Relaxed point defects in V3Si2O8 (P21/c)

Each is one defect in a periodic cell, named by the atoms that it adds and removes. Nearby atoms may have rearranged, and its site needn't be the most stable one. Unless it was free, the lattice is the bulk crystal's, which may come from another functional.

One Si vacancy (O64Si15V24, net moment 52 μB), relaxed in r2SCAN:
103
Lattice="5.8272 -9.5329 0.1363 0 -19.0658 0 17.3342 -19.0658 -9.8091" pbc="T T T"
V 17.455 -37.979 -9.798
V 17.407 -33.429 -9.787
V 17.323 -28.588 -9.796
V 17.318 -23.83 -9.796
O 21.797 -44.38 -9.146
O 21.784 -39.58 -9.142
O 21.786 -34.834 -9.13
O 21.829 -30.059 -9.11
Si 18.784 -40.802 -8.817
O 18.742 -39.199 -8.772
Si 18.787 -31.266 -8.815
Si 18.794 -26.517 -8.802
O 18.636 -34.127 -8.712
O 18.688 -29.649 -8.746
O 18.692 -24.907 -8.746
O 17.29 -37.095 -8.101
O 17.454 -32.026 -8.15
O 17.493 -27.321 -8.105
O 17.487 -22.559 -8.131
O 19.991 -41.45 -7.913
O 19.998 -31.866 -7.911
O 20.014 -27.154 -7.92
O 14.353 -27.28 -7.836
V 15.959 -35.877 -7.533
V 15.821 -30.969 -7.468
V 15.756 -26.305 -7.507
V 15.861 -21.405 -7.464
V 13.081 -28.425 -7.282
V 13.081 -33.368 -7.169
V 13.084 -23.895 -7.239
V 13.062 -19.058 -7.16
O 14.757 -34.333 -6.618
O 14.74 -24.779 -6.567
O 14.765 -20.001 -6.568
O 14.701 -29.553 -6.545
O 17.278 -39.259 -6.366
O 17.255 -34.55 -6.388
O 17.222 -29.726 -6.366
O 17.252 -24.97 -6.379
O 16.05 -32.097 -5.779
O 16.069 -22.537 -5.784
Si 15.993 -38.447 -5.673
O 16.038 -36.838 -5.694
Si 15.954 -33.715 -5.724
Si 15.92 -28.919 -5.665
O 16.039 -27.309 -5.706
Si 15.961 -24.151 -5.699
O 12.956 -32.478 -5.357
O 12.922 -27.661 -5.353
O 12.93 -22.944 -5.382
O 12.922 -18.157 -5.383
V 11.614 -30.991 -4.844
V 11.575 -26.223 -4.824
V 11.57 -21.473 -4.846
V 11.586 -16.693 -4.838
O 10.256 -29.543 -4.297
O 10.235 -24.763 -4.327
O 10.219 -20.007 -4.287
O 10.241 -15.206 -4.309
Si 7.212 -23.554 -3.974
Si 7.218 -18.755 -3.985
Si 7.213 -14.001 -4.002
Si 7.222 -9.248 -4.01
O 7.121 -25.156 -3.898
O 7.127 -20.368 -3.897
O 7.108 -15.613 -3.916
O 7.113 -10.857 -3.937
O 5.922 -22.72 -3.294
O 5.916 -17.949 -3.289
O 5.914 -13.193 -3.303
O 5.92 -8.437 -3.319
O 8.456 -27.689 -3.167
O 8.419 -22.897 -3.077
O 8.428 -18.14 -3.08
O 8.422 -13.382 -3.095
V 10.107 -28.631 -2.503
V 10.096 -23.845 -2.503
V 10.104 -19.086 -2.482
V 10.108 -14.318 -2.488
V 7.328 -21.465 -2.191
V 7.308 -16.685 -2.176
V 7.311 -11.928 -2.188
V 7.312 -26.325 -2.143
O 3.177 -20.533 -1.763
O 3.175 -6.213 -1.757
O 3.127 -15.77 -1.742
O 3.184 -10.979 -1.73
O 5.686 -25.109 -1.514
O 5.68 -20.324 -1.521
O 5.637 -15.568 -1.521
O 5.686 -10.783 -1.505
O 4.486 -22.755 -0.902
O 4.451 -17.991 -0.923
O 4.474 -13.207 -0.908
O 4.424 -8.461 -0.919
Si 4.382 -21.15 -0.839
Si 4.328 -16.381 -0.827
Si 4.396 -11.591 -0.808
Si 4.377 -6.854 -0.838
O 7.049 -27.397 -0.717
O 1.37 -12.787 -0.532
O 1.345 -8.063 -0.506
O 1.354 -3.312 -0.514
